Cubic NaRa2ReO6 from first principles

The starting structure is a guess, made by putting other elements into another crystal's structure, with its cell estimated from like compounds, by learned potentials and a fit to DFT's volumes.

How was it computed?
We optimised the atoms and lattice with plane-wave HSE06 in VASP, keeping the symmetry. For comparison we relaxed it with r2SCAN (VASP) and the machine-learned potential PET-MAD-S 1.6.

Computing times, on virtual CPUs of a shared Intel Xeon server
Method | k-points | One run
HSE06 (VASP) | 3×3×3 | 5.4 min on 6 CPUs
r2SCAN (VASP) | 6×6×6 | 3.3 min on 1 CPU
revTPSS (VASP) | 6×6×6 | 3.1 min on 2 CPUs
MS-PBEl (VASP) | 6×6×6 | 3.7 min on 1 CPU
DSH (VASP) | 3×3×3 | 6.2 min on 4 CPUs
HSE06+BSE (VASP) | 5×5×5 | 13 min on 16 CPUs
PET-MAD-S 1.6 | n/a | under 1 s on 1 CPU
One run is the wall time to compute the 10-atom cell from scratch, at fixed geometry with those k-points, plus any analysis of its bands, orbitals and charges, which differs between methods. One run of DSH (VASP) leaves out the run for its permittivity. Semilocal runs correct the energies, forces and stresses of HSE06 (VASP) for a coarse k-mesh, and a single run's time leaves them out. The time of a method with +BSE in its name includes its semilocal bands and screening, but not the run whose gap it borrows.

Spin-orbit coupling is left out of the properties listed below, though the crystal holds Ra and Re. The HSE06 k-mesh is coarse, which can put its gap about 0.05 eV off.

Where are the atoms?
data_NaRa2ReO6
_symmetry_space_group_name_H-M 'Fm-3m'
_symmetry_Int_Tables_number 225
_cell_length_a 8.436
_cell_length_b 8.436
_cell_length_c 8.436
_cell_angle_alpha 90
_cell_angle_beta 90
_cell_angle_gamma 90
loop_
_atom_site_label
_atom_site_fract_x
_atom_site_fract_y
_atom_site_fract_z
O1 0 0 0.2773
Na1 0 0 0
Re1 0 0 0.5
Ra1 0.25 0.25 0.25

What does the calculation predict?
Band gap (eV): HSE06 gives 3.25, r2SCAN gives 2.26
Formation energy (eV/atom): HSE06 gives −2.223, r2SCAN gives −2.481
Volume per atom (Å³): HSE06 gives 15.01, r2SCAN gives 15.02, PET-MAD-S 1.6 gives 14.98
Bulk modulus (GPa): PET-MAD-S 1.6 gives 56
Harmonic-mean electron mass (m_e): r2SCAN gives 0.993

In HSE06 the gap is nearly direct; the valence edge is mainly O p. PBEsol in the program VASP disagrees on the bulk modulus, giving 89 GPa. The hybrid DSH in the program VASP disagrees on the band gap, giving 4.22 eV. Excitons were added by the Bethe-Salpeter equation (HSE06+BSE, in VASP), on r2SCAN bands moved rigidly to the gap of HSE06. In tests, such excitons' binding energies lay 10 to 90% above those of published calculations. The ions are held still. In a polar crystal their screening weakens the real binding, at times severalfold if it is well under 1 eV. HSE06's gap is often 1 to 3 eV too narrow in a wide-gap crystal, and about 1 eV in a thin film, which puts the excitons too low by as much, and an index up to 15% too high. In HSE06+BSE, the lowest direct exciton's binding energy is 1.43 eV and the lowest bright exciton's energy is 2.47 eV. The binding energy counts from the smallest direct gap, and that exciton is dark or weak.

What is known of its stability?
At 0 K, PBEsol in the program VASP finds no imaginary vibration at the zone centre.